Relaxed structures: I4/mcm CuAl2(101) on P3121 GeO2(10-11)

3 cells of CuAl2(101) on 2 of GeO2(10-11), with [10-1] along [2-1-1-3]; the film is strained by +4.8% and −3.4% in the plane and −0.1% along its normal. The learned potential PET-MAD placed the film on the substrate, for up to three pairs of terminations. DFT then relaxed up to 6 Å on each side of the interface, with the rest of the substrate held and the rest of the film rigid, and the same atoms of each slab alone.

The strained slab of I4/mcm CuAl2(101) alone (42 Al and 21 Cu atoms), relaxed in r2SCAN+rVV10:
63
Lattice="2.4638 7.081 0 -9.855 0 0 0 0 25.6" pbc="T T F"
Al -7.502 0.33 6.956
Al -3.395 2.69 6.956
Al 0.712 5.051 6.957
Cu -2.792 0.235 7.234
Cu -8.54 2.595 7.234
Cu -4.434 4.955 7.234
Al -0.368 0.803 7.717
Al -6.116 3.163 7.717
Al -2.01 5.524 7.718
Al -4.707 1.075 8.764
Al -0.601 3.435 8.764
Al -6.349 5.795 8.764
Cu -2.303 1.684 9.12
Cu -8.052 4.044 9.12
Cu -3.946 6.405 9.12
Al -7.853 1.493 9.452
Al -3.746 3.853 9.453
Al 0.36 6.214 9.453
Al -0.382 0.967 10.636
Al -6.131 3.327 10.636
Al -2.025 5.687 10.636
Cu -5.93 0.77 10.96
Cu -1.823 3.131 10.959
Cu -7.572 5.491 10.96
Al -3.503 1.317 11.348
Al 0.604 3.678 11.348
Al -5.145 6.038 11.348
Al -7.894 1.593 12.425
Al -3.787 3.953 12.425
Al 0.319 6.314 12.425
Cu -5.469 2.137 12.811
Cu -1.363 4.498 12.811
Cu -7.111 6.858 12.811
Al -1.189 1.934 13.127
Al -6.938 4.294 13.127
Al -2.831 6.654 13.127
Al -3.561 1.472 14.349
Al 0.545 3.832 14.349
Al -5.204 6.193 14.349
Cu -9.123 1.26 14.634
Cu -5.016 3.62 14.634
Cu -0.91 5.98 14.634
Al -6.718 1.826 15.058
Al -2.612 4.186 15.058
Al 1.494 6.547 15.058
Al -1.215 2.08 16.081
Al -6.964 4.441 16.081
Al -2.858 6.801 16.081
Cu -2.925 0.327 16.521
Cu -8.674 2.687 16.521
Cu -4.568 5.048 16.521
Al -8.454 0.17 16.86
Al -4.347 2.53 16.86
Al -0.241 4.891 16.86
Al -6.764 2.072 18.087
Al -2.658 4.433 18.087
Al 1.448 6.793 18.087
Cu -2.423 1.849 18.389
Cu -8.172 4.21 18.389
Cu -4.066 6.57 18.389
Al -4.373 0.415 18.632
Al -0.267 2.776 18.632
Al -6.015 5.136 18.632
